Relaxed point defects in BaDyAgSe3 (Cmcm)

Each is one defect in a periodic cell, named by the atoms that it adds and removes. Nearby atoms may have rearranged, and its site needn't be the most stable one. Unless it was free, the lattice is the bulk crystal's, which may come from another functional.

As in place of one Se atom (Ag8AsBa8Dy8Se23, charge +1), loosely relaxed in r2SCAN:
48
Lattice="-6.3997 -7.1124 0 4.2664 0 10.7234 -10.6661 7.1124 0" pbc="T T T"
Dy -4.252 -0.009 0.003
Dy -6.405 -7.039 0.127
Se -8.509 -5.177 0.533
Se -6.361 1.898 0.521
Se -10.555 2.028 0.542
Se -14.927 2 0.577
As -13.036 -1.355 2.109
Se -8.663 -1.105 2.628
Ag -11.035 0.304 2.56
Ba -4.284 3.477 2.593
Ba -6.427 -3.531 2.706
Ba -2.124 -3.48 2.718
Se -4.284 -1.075 2.679
Se 0.053 -1.039 2.722
Ag -6.485 0.393 2.658
Ag -2.112 0.448 2.699
Ag -14.619 0.438 2.79
Ba -8.644 3.384 2.864
Se -10.776 1.755 4.753
Se -6.421 1.87 4.822
Se -2.151 1.935 4.846
Se -4.285 -5.176 4.862
Dy -8.554 -0.105 5.279
Dy -4.251 0.001 5.352
Dy -0.032 0.019 5.374
Dy -12.877 0.03 5.495
Se -6.417 -1.945 5.86
Se -2.136 -1.929 5.904
Se -8.561 5.174 5.899
Se -10.738 -1.929 5.989
Ag -6.412 -0.375 7.936
Se -8.607 1.136 7.882
Ba -6.439 3.529 7.944
Ba -4.241 -3.548 8.044
Ag -2.149 -0.427 8.043
Se -4.256 1.155 8.018
Ba -8.477 -3.553 8.099
Ba -0.027 -3.497 8.131
Ag 2.121 -0.473 8.074
Se -12.757 1.044 8.105
Se 0.02 1.098 8.057
Ag -10.639 -0.553 8.234
Se -6.326 -1.841 10.073
Se -2.115 -1.911 10.198
Se 2.236 -1.923 10.227
Dy -8.367 0.352 10.528
Se -3.866 5.317 10.644
Dy -4.237 0.011 10.669

As in place of one Se atom (Ag8AsBa8Dy8Se23, charge +3), relaxed in r2SCAN:
48
Lattice="-6.3997 -7.1124 0 4.2664 0 10.7234 -10.6661 7.1124 0" pbc="T T T"
Dy -4.271 -0.027 0.033
Dy -8.488 0.069 0.031
Dy -6.445 -7.009 0.143
Se -8.555 -5.18 0.591
Se -4.326 -5.021 0.637
Se -6.398 1.887 0.568
Se -10.565 2.084 0.583
As -12.761 -1.579 1.365
Se -8.813 -1.096 2.631
Ag -11.299 0.327 2.572
Ag -14.302 0.37 2.633
Se -4.28 -1.05 2.715
Ag -6.552 0.326 2.688
Ag -2.008 0.388 2.737
Se -10.401 6.109 2.715
Ba -6.455 -3.502 2.755
Ba -2.077 -3.375 2.777
Ba -4.243 3.289 2.823
Ba -8.543 3.391 2.872
Se -10.734 1.758 4.691
Se -4.19 -5.252 4.758
Se -6.407 1.811 4.852
Se -2.12 1.863 4.907
Dy -8.564 -0.134 5.273
Dy -4.255 -0.069 5.4
Dy 0.05 -0.001 5.398
Dy -12.802 0.078 5.615
Se -2.096 -1.94 5.906
Se -8.453 5.199 5.881
Se -10.723 -1.95 5.955
Se -6.428 -1.987 5.986
Se -8.626 1.285 7.766
Ba -4.223 -3.609 7.982
Ag -6.584 -0.4 8.034
Ba -2.144 3.423 8.026
Ba -6.391 3.572 7.957
Ba -0.042 -3.384 8.112
Ag -10.567 -0.493 8.115
Ag 2.187 -0.467 8.091
Ag -2.151 -0.448 8.062
Se -4.351 1.015 8.084
Se 0.039 1.055 8.079
Se -12.711 1.086 8.17
Se -2.211 -1.912 10.237
Se 2.226 -1.909 10.254
Se -6.719 -1.761 10.341
Dy -8.538 0.739 10.414
Se -3.967 5.341 10.431

As in place of one Se atom (Ag8AsBa8Dy8Se23, charge +2, atomic moments summing to 0.6 μB), relaxed in r2SCAN:
48
Lattice="-6.3997 -7.1124 0 4.2664 0 10.7234 -10.6661 7.1124 0" pbc="T T T"
Dy -4.26 0.002 0.016
Dy -6.412 -7.013 0.134
Se -6.383 1.898 0.547
Se -8.522 -5.17 0.567
Se -14.921 2.022 0.594
Se -10.587 2.03 0.569
As -13.056 -1.487 1.821
Se -8.765 -1.079 2.629
Ag -11.252 0.305 2.586
Ba -6.435 -3.509 2.717
Ba -2.113 -3.43 2.737
Se -4.27 -1.051 2.69
Ag -6.522 0.347 2.666
Ag -14.469 0.391 2.746
Ag -2.039 0.41 2.717
Ba -4.271 3.379 2.695
Se -10.483 6.083 2.724
Ba -8.626 3.309 2.869
Se -10.769 1.745 4.731
Se -4.239 -5.207 4.81
Se -6.411 1.842 4.83
Se -2.127 1.912 4.861
Dy -8.549 -0.131 5.278
Dy -4.24 -0.021 5.37
Dy 0.005 0.019 5.394
Dy -12.844 0.061 5.594
Se -6.41 -1.963 5.884
Se -2.11 -1.93 5.912
Se -8.505 5.19 5.889
Se -10.733 -1.939 5.982
Se -8.603 1.204 7.819
Ag -6.454 -0.384 7.949
Se -4.276 1.118 8.036
Ba -6.413 3.547 7.967
Ba -4.249 -3.536 8.061
Ba -0.027 -3.45 8.139
Ag 2.155 -0.472 8.085
Ag -2.138 -0.424 8.055
Se 0.041 1.089 8.065
Ba -2.084 3.517 8.076
Ag -10.622 -0.49 8.153
Se -12.75 1.091 8.154
Se -6.438 -1.797 10.137
Se -2.142 -1.902 10.22
Se 2.24 -1.904 10.248
Dy -8.424 0.459 10.444
Se -3.918 5.317 10.518
Dy -4.251 0.023 10.685
